Relaxed crystal structures

BaPdIn2Sn (I4mm), relaxed in r2SCAN:
{"group": "I4mm", "cell": {"a": 4.775, "c": 11.898}, "sites": [["Ba", "2a", 0, 0, 0], ["Pd", "2a", 0, 0, 0.368], ["In", "4b", 0, 0.5, 0.2578], ["Sn", "2a", 0, 0, 0.594]]}

BaPdGa2Ge (I4mm), relaxed in r2SCAN:
{"group": "I4mm", "cell": {"a": 4.451, "c": 11.025}, "sites": [["Ba", "2a", 0, 0, 0], ["Pd", "2a", 0, 0, 0.3632], ["Ga", "4b", 0, 0.5, 0.2498], ["Ge", "2a", 0, 0, 0.6031]]}

BaZnInPb2 (I4mm), relaxed in r2SCAN:
{"group": "I4mm", "cell": {"a": 5.121, "c": 11.49}, "sites": [["Ba", "2a", 0, 0, 0], ["Zn", "2a", 0, 0, 0.3733], ["In", "2a", 0, 0, 0.6041], ["Pb", "4b", 0, 0.5, 0.2542]]}

BaPdIn2Ge (I4mm), relaxed in r2SCAN:
{"group": "I4mm", "cell": {"a": 4.631, "c": 11.662}, "sites": [["Ba", "2a", 0, 0, 0], ["Pd", "2a", 0, 0, 0.373], ["In", "4b", 0, 0.5, 0.2487], ["Ge", "2a", 0, 0, 0.5907]]}

BaPdIn2Si (I4mm), relaxed in r2SCAN:
{"group": "I4mm", "cell": {"a": 4.62, "c": 11.453}, "sites": [["Ba", "2a", 0, 0, 0], ["Pd", "2a", 0, 0, 0.3788], ["In", "4b", 0, 0.5, 0.2473], ["Si", "2a", 0, 0, 0.5905]]}

BaAuAl2Ge (I4mm), relaxed in r2SCAN:
{"group": "I4mm", "cell": {"a": 4.445, "c": 11.378}, "sites": [["Ba", "2a", 0, 0, 0], ["Au", "2a", 0, 0, 0.3586], ["Al", "4b", 0, 0.5, 0.2466], ["Ge", "2a", 0, 0, 0.6061]]}

BaAuGa2Ge (I4mm), relaxed in r2SCAN:
{"group": "I4mm", "cell": {"a": 4.564, "c": 10.889}, "sites": [["Ba", "2a", 0, 0, 0], ["Au", "2a", 0, 0, 0.3668], ["Ga", "4b", 0, 0.5, 0.2486], ["Ge", "2a", 0, 0, 0.6113]]}
